Relaxed structures from a DFT study of vanadium on Hf's site in free-standing monolayer 1T-HfSe2

They can include metastable forms and reference structures, such as a clean host or a free molecule. Learned potentials proposed many of the starting structures, and made any amorphous part.

A slab (Hf35Se72V, net moment 1 μB), relaxed in HSE06:
108
Lattice="22.623 0 0 -11.3115 19.5921 0 0 0 19" pbc="T T F"
Se 5.632 1.083 7.943
Se 9.423 1.084 7.945
Se 13.21 1.084 7.944
Se 17 1.083 7.94
Se 0.005 4.342 7.949
Se 3.752 4.334 7.949
Se 7.538 4.349 7.943
Se 11.316 4.35 7.942
Se 15.095 4.349 7.941
Se 18.881 4.335 7.947
Se 5.652 7.614 7.947
Se 9.429 7.617 7.94
Se 13.204 7.618 7.94
Se 16.981 7.614 7.945
Se -3.763 10.884 7.947
Se 0.005 10.882 7.95
Se 3.774 10.884 7.948
Se 7.545 10.891 7.942
Se 11.316 10.888 7.935
Se 15.089 10.89 7.941
Se -5.654 14.156 7.944
Se -1.881 14.151 7.947
Se 1.892 14.151 7.947
Se 5.665 14.156 7.944
Se 9.437 14.17 7.931
Se 13.197 14.17 7.932
Se -7.546 17.424 7.937
Se -3.774 17.416 7.947
Se 0.005 17.414 7.946
Se 3.784 17.416 7.946
Se 7.555 17.424 7.935
Se 1.783 1.029 8.002
Se 20.849 1.03 7.999
Se -1.874 7.611 7.952
Se 1.885 7.611 7.953
Se 11.317 17.528 7.975
V 0.003 0.001 9.501
Hf 3.737 -0.001 9.503
Hf 7.531 0 9.501
Hf 11.316 0 9.5
Hf 15.102 0 9.499
Hf 18.896 0 9.497
Hf -1.854 3.234 9.515
Hf 1.865 3.235 9.517
Hf 5.646 3.258 9.497
Hf 9.427 3.263 9.498
Hf 13.207 3.263 9.497
Hf 16.988 3.259 9.494
Hf -3.758 6.518 9.502
Hf 0.005 6.519 9.516
Hf 3.768 6.518 9.505
Hf 7.542 6.527 9.498
Hf 11.317 6.53 9.496
Hf 15.092 6.527 9.496
Hf -5.65 9.796 9.499
Hf -1.88 9.792 9.507
Hf 1.891 9.793 9.507
Hf 5.661 9.796 9.501
Hf 9.431 9.799 9.493
Hf 13.203 9.799 9.493
Hf -7.543 13.074 9.496
Hf -3.769 13.064 9.504
Hf 0.005 13.062 9.505
Hf 3.78 13.064 9.503
Hf 7.554 13.074 9.497
Hf 11.318 13.072 9.484
Hf -5.665 16.333 9.504
Hf -1.884 16.329 9.503
Hf 1.896 16.329 9.503
Hf 5.677 16.333 9.503
Hf -9.446 16.358 9.485
Hf 9.459 16.357 9.482
Se 0.004 2.064 11.025
Se 9.437 11.981 11.048
Se 13.196 11.98 11.048
Se 11.316 15.25 11.05
Se -9.528 18.56 11.001
Se 9.537 18.562 10.999
Se 3.765 2.168 11.065
Se 7.538 2.175 11.055
Se 11.317 2.177 11.054
Se 15.096 2.175 11.053
Se 18.867 2.168 11.062
Se -1.876 5.421 11.067
Se 1.884 5.422 11.069
Se 5.657 5.435 11.057
Se 9.43 5.441 11.054
Se 13.204 5.441 11.053
Se 16.976 5.435 11.055
Se -3.767 8.7 11.058
Se 0.005 8.703 11.065
Se 3.777 8.701 11.059
Se 7.548 8.707 11.054
Se 11.317 8.709 11.05
Se 15.086 8.707 11.053
Se -5.659 11.977 11.054
Se -1.882 11.973 11.06
Se 1.893 11.974 11.06
Se 5.67 11.978 11.055
Se -3.774 15.242 11.058
Se 0.006 15.242 11.059
Se 3.784 15.243 11.057
Se -7.559 15.257 11.052
Se 7.57 15.258 11.051
Se -5.678 18.508 11.059
Se -1.888 18.508 11.056
Se 1.899 18.508 11.056
Se 5.69 18.509 11.057

A slab (Hf35Se72V, net moment 3 μB), relaxed in rev-vdW-DF2:
108
Lattice="22.4991 0 0 -11.2495 19.4848 0 0 0 19" pbc="T T F"
Se 1.805 1.036 7.936
Se 20.696 1.041 7.944
Se 5.603 1.068 7.924
Se 9.368 1.072 7.924
Se 13.131 1.073 7.923
Se 16.896 1.07 7.919
Se 0.007 4.322 7.919
Se 3.725 4.316 7.922
Se 7.491 4.326 7.91
Se 11.249 4.325 7.91
Se 15.007 4.325 7.91
Se 18.771 4.317 7.919
Se -1.864 7.573 7.938
Se 1.865 7.573 7.938
Se 5.612 7.577 7.923
Se 9.371 7.58 7.909
Se 13.128 7.58 7.909
Se 16.886 7.578 7.922
Se -3.743 10.829 7.938
Se 0 10.824 7.946
Se 3.743 10.828 7.937
Se 7.494 10.836 7.922
Se 11.249 10.835 7.909
Se 15.006 10.836 7.924
Se -5.625 14.084 7.938
Se -1.876 14.073 7.946
Se 1.876 14.073 7.946
Se 5.624 14.083 7.938
Se 9.375 14.101 7.921
Se 13.126 14.099 7.924
Se -7.512 17.327 7.928
Se -3.76 17.315 7.938
Se 0 17.312 7.937
Se 3.759 17.313 7.938
Se 7.51 17.318 7.919
Se 11.255 17.403 7.935
V 0 0 9.499
Hf 3.665 0.008 9.509
Hf 7.467 0 9.502
Hf 11.249 0 9.5
Hf 15.032 0.002 9.499
Hf -1.825 3.177 9.493
Hf 1.831 3.171 9.5
Hf 5.6 3.232 9.474
Hf 9.368 3.242 9.481
Hf 13.135 3.241 9.481
Hf 16.905 3.231 9.476
Hf -3.734 6.465 9.499
Hf -0.001 6.466 9.526
Hf 3.733 6.465 9.5
Hf 7.489 6.492 9.48
Hf 11.25 6.496 9.478
Hf 15.011 6.49 9.48
Hf -5.625 9.743 9.5
Hf -1.878 9.733 9.52
Hf 1.876 9.731 9.52
Hf 5.625 9.742 9.5
Hf 9.373 9.754 9.48
Hf 13.127 9.753 9.48
Hf -7.516 13.02 9.502
Hf -3.761 12.996 9.52
Hf 0 12.989 9.521
Hf 3.76 12.993 9.519
Hf 7.518 13.019 9.499
Hf 11.25 13.02 9.474
Hf -1.886 16.244 9.519
Hf 1.881 16.244 9.519
Hf -5.658 16.256 9.524
Hf 5.647 16.253 9.525
Hf 9.415 16.315 9.501
Hf 13.073 16.308 9.508
Hf 7.583 19.478 9.493
Se -0.006 2.081 11.065
Se 3.739 2.167 11.081
Se 7.49 2.173 11.062
Se 11.249 2.173 11.063
Se 15.009 2.171 11.063
Se 18.761 2.158 11.072
Se -1.876 5.387 11.076
Se 1.875 5.384 11.079
Se 5.626 5.402 11.062
Se 9.374 5.413 11.054
Se 13.126 5.412 11.054
Se 16.874 5.402 11.062
Se -3.757 8.65 11.076
Se 3.756 8.649 11.077
Se 0.001 8.65 11.091
Se 7.506 8.657 11.062
Se 11.249 8.661 11.053
Se 14.993 8.656 11.062
Se -5.637 11.908 11.078
Se -1.879 11.905 11.09
Se 1.878 11.905 11.09
Se 5.638 11.908 11.077
Se 9.384 11.912 11.062
Se 13.113 11.911 11.062
Se -7.522 15.168 11.082
Se -3.758 15.16 11.09
Se 0 15.159 11.09
Se 3.759 15.159 11.09
Se 7.524 15.169 11.078
Se 11.242 15.162 11.08
Se -9.447 18.444 11.056
Se -5.647 18.415 11.082
Se -1.881 18.412 11.078
Se 1.88 18.413 11.076
Se 5.647 18.417 11.076
Se 9.445 18.45 11.064

A slab (Hf63Se128V, net moment 3 μB), relaxed in r2SCAN+rVV10:
192
Lattice="30.0381 0 0 -15.019 26.0137 0 0 0 19" pbc="T T F"
Se 5.617 1.076 7.941
Se 9.38 1.079 7.943
Se 13.14 1.08 7.942
Se 16.898 1.08 7.941
Se 20.658 1.079 7.942
Se 24.421 1.075 7.94
Se 0 4.329 7.941
Se 3.74 4.327 7.94
Se 7.505 4.333 7.935
Se 11.261 4.333 7.938
Se 15.019 4.333 7.936
Se 18.776 4.332 7.934
Se 22.534 4.333 7.933
Se 26.298 4.328 7.939
Se -1.87 7.581 7.949
Se 1.87 7.581 7.949
Se 5.624 7.585 7.942
Se 9.383 7.586 7.938
Se 13.14 7.586 7.935
Se 16.898 7.587 7.934
Se 20.655 7.586 7.937
Se 24.414 7.585 7.941
Se -3.751 10.837 7.945
Se 3.751 10.837 7.945
Se 7.505 10.84 7.941
Se 11.262 10.84 7.936
Se 15.019 10.841 7.935
Se 18.776 10.841 7.936
Se 22.533 10.84 7.941
Se -5.629 14.093 7.947
Se 5.629 14.092 7.947
Se 9.384 14.094 7.941
Se 13.14 14.095 7.935
Se 16.898 14.095 7.934
Se 20.654 14.095 7.942
Se -7.508 17.348 7.949
Se 7.508 17.348 7.949
Se 15.019 17.348 7.934
Se 11.263 17.351 7.942
Se 18.775 17.351 7.942
Se 9.389 20.604 7.949
Se 13.141 20.611 7.94
Se 16.896 20.611 7.941
Se -11.27 23.85 7.943
Se -3.759 23.844 7.945
Se 0 23.843 7.947
Se 3.759 23.842 7.949
Se 7.519 23.843 7.948
Se 11.27 23.85 7.941
Se 1.827 1.055 7.959
Se 28.21 1.055 7.958
Se 0 10.836 7.951
Se -1.877 14.09 7.951
Se 1.876 14.09 7.951
Se -3.755 17.344 7.951
Se 0 17.343 7.952
Se 3.755 17.344 7.951
Se -9.389 20.604 7.95
Se -5.635 20.596 7.952
Se -1.879 20.594 7.951
Se 1.878 20.594 7.951
Se 5.635 20.596 7.951
Se -7.52 23.843 7.95
Se 15.018 23.904 7.959
V 0 0 9.499
Hf 3.677 0.001 9.502
Hf 7.474 0.001 9.501
Hf 11.25 0 9.5
Hf 15.019 0 9.499
Hf 18.788 0 9.499
Hf 22.564 0 9.5
Hf 26.36 0 9.5
Hf -1.838 3.183 9.5
Hf 1.839 3.184 9.5
Hf 5.606 3.237 9.482
Hf 9.372 3.245 9.492
Hf 13.137 3.249 9.493
Hf 16.901 3.249 9.492
Hf 20.666 3.245 9.491
Hf 24.431 3.238 9.48
Hf -3.736 6.472 9.5
Hf 0 6.473 9.519
Hf 3.737 6.472 9.5
Hf 7.496 6.495 9.492
Hf 11.258 6.5 9.492
Hf 15.019 6.502 9.49
Hf 18.781 6.499 9.49
Hf 22.542 6.495 9.49
Hf -5.625 9.743 9.499
Hf -1.876 9.739 9.508
Hf 1.876 9.739 9.508
Hf 5.625 9.743 9.499
Hf 9.382 9.753 9.493
Hf 13.14 9.756 9.49
Hf 16.898 9.756 9.49
Hf 20.656 9.753 9.492
Hf -7.51 13.007 9.499
Hf -3.755 13.001 9.506
Hf 0 12.999 9.507
Hf 3.755 13.001 9.506
Hf 7.51 13.007 9.499
Hf 11.264 13.012 9.493
Hf 15.019 13.015 9.49
Hf 18.774 13.012 9.493
Hf -9.394 16.271 9.5
Hf -5.637 16.261 9.507
Hf -1.879 16.258 9.509
Hf 1.879 16.258 9.509
Hf 5.637 16.261 9.506
Hf 9.394 16.271 9.5
Hf 13.143 16.275 9.492
Hf 16.895 16.276 9.492
Hf -11.283 19.542 9.501
Hf -7.523 19.52 9.509
Hf -3.762 19.514 9.509
Hf 0 19.512 9.509
Hf 3.761 19.514 9.509
Hf 7.523 19.519 9.508
Hf 11.283 19.541 9.499
Hf 15.018 19.541 9.481
Hf -13.183 22.83 9.501
Hf -9.414 22.778 9.52
Hf -5.647 22.769 9.509
Hf -1.882 22.765 9.507
Hf 1.882 22.765 9.506
Hf 5.646 22.769 9.508
Hf 9.411 22.777 9.518
Hf 13.177 22.831 9.501
Se 0 2.11 11.041
Se 9.384 5.418 11.049
Se 13.141 5.42 11.048
Se 16.898 5.42 11.048
Se 20.654 5.418 11.048
Se 11.264 8.67 11.048
Se 15.019 8.671 11.047
Se 18.774 8.67 11.048
Se 13.143 11.923 11.048
Se 16.896 11.923 11.048
Se 15.019 15.178 11.049
Se -13.192 24.959 11.043
Se 13.192 24.96 11.041
Se 3.749 2.165 11.06
Se 7.5 2.171 11.052
Se 11.26 2.17 11.054
Se 15.019 2.171 11.052
Se 18.778 2.172 11.05
Se 22.538 2.171 11.051
Se 26.289 2.165 11.058
Se -1.877 5.403 11.06
Se 1.877 5.403 11.06
Se 5.63 5.41 11.052
Se 24.408 5.41 11.05
Se -3.756 8.663 11.057
Se 0 8.666 11.066
Se 3.756 8.663 11.058
Se 7.509 8.667 11.054
Se 22.529 8.667 11.054
Se -5.635 11.919 11.057
Se -1.878 11.919 11.061
Se 1.878 11.919 11.061
Se 5.635 11.919 11.058
Se 9.39 11.921 11.052
Se 20.649 11.921 11.052
Se -7.514 15.174 11.058
Se -3.757 15.173 11.063
Se 0 15.173 11.064
Se 3.757 15.173 11.063
Se 7.514 15.174 11.058
Se 11.27 15.176 11.051
Se 18.768 15.176 11.051
Se -9.395 18.429 11.058
Se -5.637 18.427 11.066
Se -1.879 18.427 11.065
Se 1.879 18.427 11.064
Se 5.636 18.427 11.065
Se 9.395 18.429 11.057
Se 13.148 18.433 11.051
Se 16.889 18.433 11.051
Se -11.279 21.687 11.061
Se -7.514 21.681 11.067
Se -3.758 21.681 11.062
Se 0 21.681 11.063
Se 3.758 21.682 11.065
Se 7.514 21.681 11.065
Se 11.278 21.687 11.06
Se 15.018 21.685 11.059
Se -9.402 24.939 11.061
Se -5.639 24.935 11.058
Se -1.879 24.934 11.058
Se 1.879 24.934 11.057
Se 5.638 24.935 11.057
Se 9.401 24.938 11.06

A slab (Hf35Se72V, charge -1, net moment 2 μB), relaxed in rev-vdW-DF2:
108
Lattice="22.4991 0 0 -11.2495 19.4848 0 0 0 19" pbc="T T F"
Se 1.799 1.047 7.933
Se 20.7 1.047 7.933
Se 5.599 1.067 7.923
Se 9.367 1.071 7.926
Se 13.131 1.071 7.926
Se 16.9 1.066 7.923
Se 0.001 4.316 7.927
Se 3.726 4.318 7.925
Se 7.493 4.325 7.912
Se 11.249 4.326 7.914
Se 15.007 4.324 7.911
Se 18.773 4.318 7.924
Se -1.866 7.572 7.936
Se 1.866 7.572 7.937
Se 5.613 7.578 7.926
Se 9.37 7.579 7.914
Se 13.128 7.578 7.913
Se 16.886 7.577 7.924
Se -3.743 10.829 7.936
Se 0.001 10.824 7.944
Se 3.744 10.829 7.938
Se 7.494 10.835 7.924
Se 11.249 10.834 7.913
Se 15.004 10.836 7.923
Se -5.624 14.086 7.937
Se -1.876 14.074 7.944
Se 1.876 14.074 7.945
Se 5.623 14.086 7.939
Se 9.375 14.098 7.921
Se 13.123 14.098 7.92
Se -7.504 17.33 7.921
Se -3.759 17.314 7.939
Se 0 17.313 7.938
Se 3.76 17.314 7.939
Se 7.504 17.329 7.922
Se 11.249 17.406 7.948
V 0.001 -0.001 9.497
Hf 3.655 0.001 9.5
Hf 7.462 0.001 9.501
Hf 11.249 0 9.501
Hf 15.037 0.001 9.501
Hf 18.841 0.001 9.501
Hf 1.836 3.169 9.507
Hf 5.597 3.233 9.472
Hf 9.365 3.239 9.483
Hf 13.132 3.239 9.483
Hf 16.899 3.235 9.471
Hf 20.659 3.168 9.506
Hf -3.732 6.466 9.5
Hf 0 6.457 9.52
Hf 3.733 6.466 9.501
Hf 7.49 6.492 9.484
Hf 11.25 6.494 9.482
Hf 15.009 6.494 9.482
Hf -5.624 9.743 9.498
Hf -1.875 9.73 9.516
Hf 1.875 9.729 9.517
Hf 5.625 9.743 9.501
Hf 9.374 9.755 9.483
Hf 13.125 9.756 9.482
Hf -7.517 13.019 9.497
Hf -3.76 12.994 9.515
Hf 0 12.991 9.517
Hf 3.759 12.992 9.517
Hf 7.518 13.018 9.498
Hf 11.249 13.028 9.477
Hf -1.885 16.246 9.518
Hf 1.883 16.246 9.519
Hf -9.412 16.315 9.495
Hf -5.652 16.254 9.525
Hf 5.649 16.252 9.526
Hf 9.407 16.317 9.496
Se 0 2.079 11.051
Se 3.746 2.155 11.079
Se 7.49 2.172 11.062
Se 11.25 2.172 11.063
Se 15.01 2.172 11.061
Se 18.753 2.156 11.079
Se -1.875 5.388 11.078
Se 1.874 5.387 11.079
Se 5.626 5.399 11.062
Se 9.374 5.411 11.055
Se 13.126 5.412 11.054
Se 16.873 5.399 11.06
Se -3.756 8.65 11.074
Se 3.755 8.65 11.076
Se 0 8.651 11.086
Se 7.506 8.656 11.063
Se 11.25 8.662 11.054
Se 14.994 8.656 11.061
Se -5.637 11.907 11.072
Se -1.879 11.906 11.085
Se 1.878 11.906 11.086
Se 5.637 11.908 11.074
Se 9.384 11.913 11.062
Se 13.116 11.912 11.061
Se -7.523 15.167 11.075
Se -3.758 15.16 11.087
Se 0 15.158 11.087
Se 3.758 15.16 11.089
Se 7.524 15.167 11.076
Se 11.25 15.168 11.072
Se -9.453 18.439 11.066
Se -5.651 18.417 11.077
Se -1.882 18.413 11.075
Se 1.882 18.413 11.076
Se 5.651 18.418 11.078
Se 9.452 18.439 11.066

A slab (Hf63Se128V, charge -1, net moment 2 μB), relaxed in r2SCAN+rVV10:
192
Lattice="30.0381 0 0 -15.019 26.0137 0 0 0 19" pbc="T T F"
Se 5.619 1.075 7.942
Se 9.383 1.077 7.944
Se 13.141 1.079 7.941
Se 16.896 1.079 7.94
Se 20.655 1.077 7.941
Se 24.419 1.074 7.939
Se 0.001 4.331 7.944
Se 3.74 4.329 7.942
Se 7.507 4.334 7.934
Se 11.263 4.332 7.931
Se 15.019 4.333 7.931
Se 18.775 4.333 7.932
Se 22.532 4.333 7.93
Se 26.299 4.329 7.939
Se 5.624 7.587 7.944
Se 9.384 7.587 7.934
Se 13.141 7.587 7.928
Se 16.897 7.587 7.928
Se 20.654 7.588 7.932
Se 24.414 7.588 7.94
Se -3.75 10.839 7.949
Se 3.751 10.839 7.95
Se 7.504 10.841 7.941
Se 11.262 10.84 7.931
Se 15.019 10.84 7.928
Se 18.776 10.841 7.93
Se 22.534 10.841 7.94
Se 9.382 14.094 7.94
Se 13.139 14.093 7.929
Se 16.899 14.093 7.929
Se 20.656 14.094 7.94
Se 11.26 17.349 7.941
Se 15.019 17.346 7.93
Se 18.778 17.35 7.941
Se 13.14 20.611 7.939
Se 16.898 20.612 7.939
Se -11.268 23.849 7.944
Se 3.756 23.842 7.947
Se 11.269 23.848 7.942
Se 1.829 1.055 7.959
Se 28.209 1.056 7.958
Se -1.869 7.583 7.952
Se 1.87 7.584 7.954
Se 0 10.839 7.958
Se -5.628 14.093 7.952
Se -1.876 14.092 7.959
Se 1.876 14.092 7.959
Se 5.628 14.093 7.951
Se -7.504 17.348 7.953
Se -3.753 17.343 7.959
Se 0 17.342 7.96
Se 3.753 17.343 7.958
Se 7.505 17.347 7.952
Se -9.386 20.603 7.952
Se -5.632 20.595 7.958
Se -1.878 20.592 7.959
Se 1.877 20.592 7.958
Se 5.632 20.594 7.956
Se 9.386 20.603 7.951
Se -7.516 23.842 7.954
Se -3.757 23.84 7.955
Se -0.001 23.841 7.951
Se 7.517 23.841 7.951
Se 15.019 23.904 7.958
V 0.001 -0.001 9.497
Hf 3.675 0 9.503
Hf 7.475 0.001 9.503
Hf 11.253 0 9.502
Hf 15.019 0 9.5
Hf 18.785 0 9.499
Hf 22.563 0.001 9.5
Hf 26.36 0.002 9.499
Hf -1.839 3.183 9.501
Hf 1.836 3.184 9.502
Hf 5.605 3.237 9.48
Hf 9.373 3.245 9.49
Hf 13.138 3.249 9.489
Hf 16.9 3.249 9.488
Hf 20.663 3.245 9.486
Hf 24.429 3.239 9.475
Hf -3.737 6.473 9.498
Hf 0 6.473 9.522
Hf 3.738 6.474 9.503
Hf 7.497 6.495 9.49
Hf 11.259 6.5 9.485
Hf 15.019 6.502 9.483
Hf 18.779 6.5 9.485
Hf 22.541 6.496 9.486
Hf -5.626 9.745 9.5
Hf -1.877 9.741 9.513
Hf 1.876 9.74 9.514
Hf 5.626 9.745 9.501
Hf 9.383 9.753 9.489
Hf 13.141 9.756 9.483
Hf 16.898 9.756 9.483
Hf 20.655 9.753 9.488
Hf -7.51 13.007 9.5
Hf -3.755 13.002 9.512
Hf 0 13 9.515
Hf 3.755 13.002 9.512
Hf 7.51 13.007 9.5
Hf 11.264 13.011 9.488
Hf 15.019 13.013 9.482
Hf 18.774 13.011 9.488
Hf -9.392 16.269 9.499
Hf -5.636 16.261 9.512
Hf -1.879 16.258 9.517
Hf 1.879 16.258 9.517
Hf 5.636 16.261 9.511
Hf 9.392 16.268 9.499
Hf 13.143 16.273 9.486
Hf 16.896 16.274 9.486
Hf -11.281 19.541 9.5
Hf -7.522 19.519 9.513
Hf -3.76 19.513 9.518
Hf 0 19.512 9.517
Hf 3.76 19.513 9.515
Hf 7.522 19.518 9.511
Hf 11.282 19.54 9.497
Hf 15.018 19.54 9.476
Hf -13.182 22.828 9.5
Hf -9.413 22.778 9.521
Hf -5.646 22.769 9.515
Hf -1.881 22.764 9.512
Hf 1.881 22.764 9.511
Hf 5.644 22.769 9.512
Hf 9.41 22.776 9.519
Hf 13.177 22.832 9.501
Se -0.001 2.11 11.041
Se 11.263 2.174 11.048
Se 15.02 2.173 11.049
Se 22.536 2.174 11.046
Se 9.387 5.42 11.044
Se 13.142 5.422 11.042
Se 16.897 5.421 11.041
Se 20.652 5.419 11.041
Se 24.405 5.411 11.046
Se 11.266 8.671 11.042
Se 15.019 8.671 11.04
Se 18.772 8.67 11.041
Se 9.391 11.921 11.049
Se 13.143 11.922 11.041
Se 16.895 11.922 11.041
Se 20.647 11.92 11.048
Se 11.271 15.173 11.046
Se 15.019 15.175 11.041
Se 18.767 15.173 11.046
Se 13.149 18.43 11.046
Se 16.888 18.43 11.046
Se -13.193 24.958 11.042
Se 13.191 24.959 11.04
Se 3.751 2.165 11.059
Se 7.502 2.173 11.051
Se 18.776 2.171 11.05
Se 26.287 2.166 11.055
Se -1.88 5.404 11.06
Se 1.878 5.403 11.062
Se 5.633 5.411 11.05
Se -3.759 8.664 11.057
Se 0 8.667 11.069
Se 3.758 8.665 11.06
Se 7.512 8.668 11.053
Se 22.526 8.668 11.051
Se -5.637 11.92 11.06
Se -1.879 11.921 11.068
Se 1.879 11.921 11.068
Se 5.637 11.92 11.06
Se -7.515 15.172 11.06
Se -3.757 15.173 11.07
Se 0 15.174 11.072
Se 3.758 15.174 11.069
Se 7.515 15.173 11.059
Se -9.395 18.426 11.057
Se -5.636 18.426 11.071
Se -1.878 18.427 11.072
Se 1.879 18.427 11.072
Se 5.636 18.426 11.069
Se 9.395 18.427 11.057
Se -11.279 21.685 11.06
Se -7.513 21.68 11.069
Se -3.756 21.681 11.071
Se 0 21.681 11.069
Se 3.757 21.681 11.066
Se 7.514 21.68 11.067
Se 11.279 21.685 11.059
Se 15.019 21.682 11.056
Se -9.401 24.939 11.062
Se -5.636 24.936 11.06
Se -1.877 24.935 11.06
Se 1.878 24.935 11.059
Se 5.636 24.936 11.057
Se 9.4 24.939 11.059

A slab (Hf35Se72V, charge -2, net moment 3 μB), relaxed in rev-vdW-DF2:
108
Lattice="22.4991 0 0 -11.2495 19.4848 0 0 0 19" pbc="T T F"
Se 1.817 1.05 7.91
Se 20.68 1.05 7.911
Se 5.602 1.064 7.921
Se 9.368 1.067 7.926
Se 13.131 1.067 7.926
Se 16.898 1.064 7.922
Se 0.001 4.317 7.922
Se 3.723 4.317 7.919
Se 7.49 4.323 7.906
Se 11.249 4.324 7.908
Se 15.009 4.323 7.905
Se 18.777 4.318 7.92
Se -1.86 7.572 7.942
Se 1.86 7.572 7.941
Se 5.609 7.579 7.922
Se 9.371 7.58 7.906
Se 13.129 7.579 7.906
Se 16.89 7.578 7.923
Se -3.739 10.831 7.941
Se 3.74 10.831 7.942
Se 7.49 10.838 7.923
Se 11.25 10.836 7.904
Se 15.009 10.838 7.922
Se -5.621 14.088 7.942
Se 5.621 14.089 7.945
Se 9.37 14.1 7.918
Se 13.128 14.102 7.918
Se -7.509 17.326 7.923
Se -3.761 17.31 7.945
Se 0.001 17.309 7.946
Se 3.761 17.31 7.946
Se 7.509 17.327 7.923
Se 11.249 17.387 7.909
Se 0 10.824 7.954
Se -1.876 14.074 7.955
Se 1.877 14.074 7.957
V -0.001 0.003 9.501
Hf 3.62 -0.002 9.502
Hf 7.448 -0.001 9.503
Hf 11.25 0 9.503
Hf 15.052 0 9.502
Hf 18.878 0.002 9.503
Hf -1.81 3.137 9.501
Hf 1.811 3.137 9.5
Hf 5.58 3.218 9.464
Hf 9.36 3.236 9.474
Hf 13.138 3.236 9.475
Hf 16.916 3.223 9.464
Hf -3.723 6.448 9.498
Hf 0.002 6.445 9.534
Hf 3.725 6.448 9.498
Hf 7.482 6.487 9.471
Hf 11.25 6.495 9.472
Hf 15.017 6.489 9.472
Hf -5.624 9.742 9.497
Hf -1.878 9.723 9.525
Hf 1.878 9.724 9.524
Hf 5.625 9.742 9.499
Hf 9.372 9.759 9.472
Hf 13.128 9.762 9.471
Hf -7.526 13.037 9.498
Hf -3.767 12.996 9.526
Hf 0 12.989 9.527
Hf 3.767 12.996 9.528
Hf 7.526 13.035 9.499
Hf 11.247 13.039 9.463
Hf -1.889 16.249 9.528
Hf 1.888 16.248 9.53
Hf -5.669 16.262 9.537
Hf 5.668 16.264 9.538
Hf 9.436 16.348 9.498
Hf 13.058 16.347 9.497
Se 9.373 5.412 11.044
Se 13.126 5.413 11.045
Se 11.25 8.662 11.043
Se 0.001 2.099 11.091
Se 3.74 2.158 11.079
Se 7.487 2.176 11.059
Se 11.25 2.177 11.059
Se 15.012 2.176 11.058
Se 18.759 2.16 11.078
Se -1.878 5.384 11.079
Se 1.88 5.385 11.079
Se 5.628 5.398 11.055
Se 16.871 5.398 11.056
Se -3.759 8.648 11.074
Se 0.001 8.648 11.093
Se 3.759 8.647 11.074
Se 7.51 8.654 11.055
Se 14.99 8.655 11.055
Se -5.641 11.906 11.074
Se -1.879 11.904 11.092
Se 1.879 11.904 11.092
Se 5.641 11.905 11.076
Se 9.39 11.913 11.056
Se 13.11 11.912 11.054
Se -7.527 15.165 11.079
Se -3.759 15.159 11.095
Se 0 15.159 11.094
Se 3.761 15.16 11.096
Se 7.529 15.166 11.08
Se 11.25 15.167 11.075
Se -9.431 18.434 11.092
Se -5.649 18.42 11.081
Se -1.881 18.416 11.079
Se 1.882 18.417 11.079
Se 5.648 18.42 11.083
Se 9.433 18.434 11.09
